Relaxed point defects in In5SnSb3Te (P1)

Each is one defect in a periodic cell, named by the atoms that it adds and removes. Nearby atoms may have rearranged, and its site needn't be the most stable one. Unless it was free, the lattice is the bulk crystal's, which may come from another functional.

One interstitial As atom (AsIn25Sb15Sn5Te5, charge +1), relaxed in HSE06:
51
Lattice="-6.5504 -7.3141 7.314 -9.8226 7.3315 -0.0043 -6.5497 -7.3588 -7.3199" pbc="T T T"
In -9.898 -4.665 -5.806
Sn -14.693 0.772 -5.271
Sn -11.644 -6.734 -5.098
In -13.044 -1.371 -4.59
In -9.944 -8.835 -4.436
Sb -8.201 -3.664 -3.799
Sb -14.724 -3.539 -3.77
In -6.538 -5.837 -3.148
In -13.337 -5.882 -3.023
In -10.026 1.448 -3.033
Sb -14.831 -8.284 -2.365
Sb -8.296 -7.879 -2.342
Sb -11.575 -0.755 -2.259
Sb -5.097 -0.716 -2.31
In -9.854 -2.899 -1.665
In -16.291 -2.527 -1.658
In -3.335 -2.785 -1.553
In -13.078 -10.362 -1.545
As -17.336 -8.273 -1.45
Te -18.237 -4.521 -0.88
Te -11.563 -5.099 -0.831
Te -4.938 -5.09 -0.816
Te -8.387 2.123 -0.751
In -9.809 -7.327 -0.03
In -6.591 -0.069 -0.018
In -13.056 0.016 0.04
In -9.822 7.266 0.01
In -16.51 -6.489 0.197
Sb -8.195 -2.312 0.505
Sb -18.042 -9.841 0.566
Sb -11.582 -9.425 0.631
Sb -14.772 -2.115 0.653
Sb -11.572 5.171 0.677
In -6.623 -4.429 1.487
In -13.161 -4.269 1.465
In -19.83 -4.209 1.548
In -9.993 3.008 1.551
Sn -8.204 -6.608 2.121
Sn -11.412 0.72 2.176
Sn -14.731 -6.399 2.273
In -9.812 -1.52 2.633
In -13.27 -8.716 2.761
In -16.407 -1.407 2.856
Sb -4.89 -3.759 3.615
Sb -18.057 -3.565 3.634
Sb -11.466 -3.625 3.594
In -9.962 -5.937 4.154
In -13.099 1.313 4.312
Sb -14.803 -0.799 5.109
In -13.236 -3.056 5.738
Te -8.283 -5.196 6.473

One interstitial As atom (AsIn25Sb15Sn5Te5, atomic moments summing to 0.5 μB), loosely relaxed in HSE06:
51
Lattice="-6.5504 -7.3141 7.314 -9.8226 7.3315 -0.0043 -6.5497 -7.3588 -7.3199" pbc="T T T"
In -10.009 -4.268 -5.929
Sn -11.595 -6.478 -5.32
Sn -14.77 0.765 -5.176
In -13.213 -1.464 -4.552
In -9.955 -8.641 -4.532
Sb -8.263 -3.651 -3.777
Sb -14.783 -3.563 -3.539
In -10.034 1.276 -3.375
In -13.228 -5.888 -3.133
In -6.662 -5.879 -3.098
Sb -14.836 -8.051 -2.332
Sb -8.347 -7.989 -2.275
Sb -11.644 -0.803 -2.323
Sb -4.998 -0.76 -2.326
In -13.114 -10.154 -1.611
In -9.861 -2.871 -1.598
In -3.264 -2.85 -1.58
In -16.421 -2.697 -1.444
Te -11.572 -5.091 -0.837
Te -4.986 -5.076 -0.813
Te -18.06 -5.009 -0.815
Te -8.932 1.105 -0.768
In -16.296 -7.229 -0.077
In -13.122 -14.584 0
In -9.875 -7.326 -0.005
In -6.53 -0.395 -0.015
In -13.041 0.051 -0.012
As -7.459 2.95 0.226
Sb -11.533 -9.52 0.617
Sb -18.024 -9.326 0.587
Sb -11.534 5.252 0.632
Sb -8.276 -2.451 0.699
Sb -14.78 -2.062 0.727
In -19.767 -4.35 1.471
In -13.208 -4.272 1.483
In -6.628 -4.55 1.562
In -9.881 3.188 1.599
Sn -14.667 -6.55 2.027
Sn -11.393 0.887 2.079
Sn -8.297 -6.661 2.179
In -13.187 -8.781 2.787
In -9.889 -1.375 2.77
In -16.448 -1.413 2.914
Sb -18.023 -3.654 3.582
Sb -4.913 -3.557 3.568
Sb -11.532 -3.522 3.613
In -9.996 -5.815 4.222
In -13.124 1.544 4.167
Sb -14.846 -0.515 5.043
In -13.171 -2.634 5.739
Te -8.288 -5.005 6.467

One interstitial As atom (AsIn25Sb15Sn5Te5, charge -1), relaxed in HSE06:
51
Lattice="-6.5504 -7.3141 7.314 -9.8226 7.3315 -0.0043 -6.5497 -7.3588 -7.3199" pbc="T T T"
In -10.055 -4.278 -5.922
Sn -11.72 -6.451 -5.364
Sn -14.771 0.749 -5.162
In -10.067 -8.557 -4.488
In -13.23 -1.502 -4.54
Sb -8.269 -3.654 -3.794
Sb -14.868 -3.529 -3.484
In -9.955 1.217 -3.352
In -6.667 -5.88 -3.09
In -13.303 -5.846 -3.148
Sb -4.95 -0.8 -2.368
Sb -14.85 -8.065 -2.348
Sb -8.361 -7.984 -2.262
Sb -11.627 -0.827 -2.341
In -13.116 -10.161 -1.618
In -9.845 -2.884 -1.592
In -3.211 -2.858 -1.575
In -16.426 -2.657 -1.359
Te -11.584 -5.099 -0.857
Te -4.969 -5.077 -0.816
Te -18.06 -4.998 -0.799
Te -8.854 0.983 -0.777
In -16.315 -7.244 -0.09
In -6.508 -0.471 -0.086
In -13.138 -14.577 0.009
In -9.881 -7.321 0.004
In -12.99 0.065 -0.015
As -7.523 2.964 0.239
Sb -11.518 -9.541 0.612
Sb -18.056 -9.33 0.574
Sb -8.244 -2.512 0.695
Sb -1.796 -1.998 0.694
Sb -14.755 -2.024 0.781
In -19.753 -4.365 1.506
In -13.193 -4.272 1.47
In -9.826 3.359 1.527
In -6.603 -4.601 1.584
Sn -14.654 -6.559 1.982
Sn -11.281 0.984 2.001
Sn -8.301 -6.69 2.201
In -9.88 -1.355 2.714
In -13.182 -8.788 2.767
In -16.45 -1.428 2.964
Sb -17.967 -3.714 3.611
Sb -4.894 -3.573 3.578
Sb -11.545 -3.492 3.615
In -13.057 1.528 4.118
In -10.004 -5.792 4.22
Sb -14.829 -0.478 5.058
In -13.244 -2.667 5.749
Te -8.304 -4.994 6.476

One interstitial As atom (AsIn25Sb15Sn5Te5, charge -3), loosely relaxed in HSE06:
51
Lattice="-6.5504 -7.3141 7.314 -9.8226 7.3315 -0.0043 -6.5497 -7.3588 -7.3199" pbc="T T T"
In -6.608 -7.407 -7.214
In -9.926 -4.254 -5.48
Sn -11.409 -6.57 -5.346
Sn -14.805 0.655 -5.063
In -9.923 -8.773 -4.424
In -13.192 -1.485 -4.221
Sb -14.739 -3.829 -3.674
In -13.512 -6.461 -3.512
Sb -8.199 -3.491 -3.406
In -9.761 1.511 -3.148
In -6.697 -5.859 -3.013
Sb -15.19 -8.414 -2.415
Sb -8.261 -8.103 -2.204
Sb -11.458 -0.573 -2.164
In -13.178 -10.218 -1.568
In -3.203 -2.885 -1.593
Te -11.761 -5.637 -1.463
In -16.328 -2.88 -1.539
In -9.652 -2.479 -1.119
Te -18.072 -5.128 -0.772
Te -4.951 -5.042 -0.794
Te -8.3 2.226 -0.677
In -6.069 0.186 -0.419
In -9.981 -7.343 -0.052
In -16.282 -7.382 0.009
In -13.112 0.006 0.061
Sb -11.506 -9.642 0.622
Sb -14.737 -2.234 0.687
Sb -11.543 5.065 0.719
Sb -7.87 -1.463 0.832
Sb -18.06 -9.407 0.921
As -10.315 -3.875 0.977
In -12.884 -4.432 1.063
In -6.749 -3.983 1.346
In -19.759 -4.474 1.547
In -10.006 2.84 1.604
Sn -14.575 -6.465 2.038
Sn -8.3 -6.252 1.964
Sn -11.547 0.619 2.277
In -13.153 -8.779 2.749
In -10.433 -1.93 2.787
In -16.505 -1.213 2.751
Sb -17.94 -3.576 3.535
Sb -4.987 -3.651 3.595
Sb -12.073 -3.932 3.997
In -9.845 -5.61 4.237
In -13.268 1.411 4.313
Sb -11.247 -8.05 4.706
Sb -14.929 -0.719 5.143
In -13.213 -2.745 6.159
Te -8.295 -5.067 6.701

One interstitial As atom (AsIn25Sb15Sn5Te5, charge -2, atomic moments summing to 0.5 μB), loosely relaxed in HSE06:
51
Lattice="-6.5504 -7.3141 7.314 -9.8226 7.3315 -0.0043 -6.5497 -7.3588 -7.3199" pbc="T T T"
In -6.589 -7.384 -7.238
In -9.926 -4.283 -5.581
Sn -11.418 -6.563 -5.184
Sn -14.806 0.642 -5.07
In -9.913 -8.801 -4.441
In -13.179 -1.481 -4.264
Sb -14.744 -3.789 -3.68
Sb -8.203 -3.528 -3.503
In -13.475 -6.324 -3.323
In -9.821 1.51 -3.19
In -6.701 -5.881 -3.024
Sb -15.125 -8.354 -2.369
Sb -4.866 -0.717 -2.43
Sb -8.262 -8.125 -2.23
Sb -11.479 -0.558 -2.198
In -13.173 -10.226 -1.555
In -3.244 -2.848 -1.576
In -16.346 -2.886 -1.548
Te -11.671 -5.662 -1.269
In -9.681 -2.508 -1.285
Te -18.072 -5.129 -0.762
Te -4.956 -5.059 -0.806
Te -8.295 2.249 -0.747
In -6.189 0.265 -0.196
In -9.931 -7.48 -0.038
In -16.314 -7.385 0.02
In -13.101 0.001 0.047
Sb -11.528 -9.682 0.664
Sb -14.803 -2.165 0.688
Sb -7.879 -1.731 0.749
Sb -11.533 5.105 0.693
As -10.472 -3.874 0.769
Sb -18.075 -9.436 0.871
In -13.02 -4.294 1.319
In -6.691 -4.18 1.408
In -19.764 -4.495 1.559
In -9.986 2.898 1.565
Sn -14.613 -6.481 2.041
Sn -8.328 -6.372 1.997
Sn -11.516 0.675 2.226
In -10.137 -1.747 2.625
In -13.156 -8.754 2.781
In -16.524 -1.232 2.788
Sb -4.963 -3.668 3.619
Sb -17.986 -3.556 3.558
Sb -11.789 -3.705 3.911
In -9.888 -5.743 4.231
In -13.22 1.404 4.304
Sb -14.91 -0.705 5.117
In -13.196 -2.752 6.066
Te -8.301 -5.086 6.642
